Relaxed structures: In0.125Ga0.875As0.125Sb0.875/InAs on GaSb(001)

Each layer is strained to the substrate's lattice, and an alloy is one quasirandom cell.

A superlattice of the two layers (As27Ga21In27Sb21), relaxed in r2SCAN:
96
Lattice="8.6394 0 0 0 8.6394 0 0 0 36.4988" pbc="T T T"
Ga 0.006 4.313 0.742
In 0.088 0.009 0.811
Ga 4.314 4.315 0.77
Ga 4.241 0.004 0.852
As 2.246 0.017 2.338
Sb 2.152 4.305 2.278
Sb 6.489 4.314 2.283
Sb 6.408 0.006 2.363
Ga 2.182 6.567 3.697
Ga 2.174 2.075 3.766
Ga 6.483 2.177 3.848
Ga 6.471 6.463 3.824
Sb 4.308 2.154 5.332
Sb 0.046 6.5 5.269
Sb 4.283 6.486 5.287
Sb 0.025 2.14 5.358
Ga 4.282 4.339 6.804
Ga 0.043 4.367 6.839
Ga 4.301 8.621 6.835
Ga 0.021 8.593 6.875
Sb 6.449 4.425 8.301
Sb 6.458 8.531 8.336
Sb 2.195 4.342 8.393
Sb 2.181 8.622 8.418
Ga 2.185 2.177 9.894
In 6.458 2.162 9.912
Ga 2.261 6.466 9.972
Ga 6.346 6.475 9.982
Sb 8.636 6.418 11.371
Sb 4.216 2.146 11.545
Sb 0.104 2.232 11.471
As 4.286 6.493 11.456
Ga 4.289 4.441 12.9
Ga 0.018 4.359 12.984
Ga 4.214 8.523 12.981
In 0.108 8.609 13.075
Sb 6.453 4.347 14.445
Sb 2.179 4.367 14.488
Sb 6.367 8.611 14.529
As 2.281 8.593 14.558
Ga 2.214 2.075 15.908
Ga 6.432 2.177 15.98
Ga 6.458 6.46 16.04
Ga 2.191 6.565 15.995
Sb 0.019 2.136 17.411
Sb 4.303 2.163 17.518
Sb 0.014 6.503 17.492
Sb 4.312 6.474 17.553
In 8.634 0.023 19.239
In 0.027 4.297 19.191
In 4.329 0.008 19.274
In 4.295 4.309 19.281
As 6.503 4.309 20.731
As 2.152 0.008 20.765
As 6.492 0.011 20.776
As 2.137 4.31 20.779
In 2.155 2.155 22.298
In 6.489 2.172 22.287
In 2.151 6.483 22.28
In 6.491 6.468 22.267
As -0.001 2.161 23.81
As 4.324 2.164 23.797
As 4.324 6.475 23.78
As 8.638 6.476 23.8
In 0.002 4.321 25.322
In 4.321 4.323 25.314
In 0 8.636 25.314
In 4.323 8.635 25.305
As 2.163 4.321 26.834
As 6.48 4.321 26.831
As 2.161 8.637 26.825
As 6.48 8.637 26.824
In 2.158 2.157 28.347
In 6.483 2.155 28.341
In 2.157 6.481 28.349
In 6.484 6.483 28.343
As 4.324 2.149 29.852
As 8.636 2.159 29.867
As 4.324 6.488 29.852
As 8.636 6.479 29.87
In 4.333 4.32 31.345
In 8.638 0 31.388
In 8.625 4.319 31.391
In 4.32 8.637 31.382
As 2.162 0 32.903
As 2.184 4.319 32.855
As 6.454 4.319 32.907
As 6.476 8.638 32.908
In 2.189 2.183 34.39
In 6.446 2.155 34.427
In 2.18 6.457 34.389
In 6.453 6.482 34.43
As 0.013 2.249 35.876
As 0.015 6.393 35.892
As 4.299 2.142 35.984
As 4.295 6.497 35.99
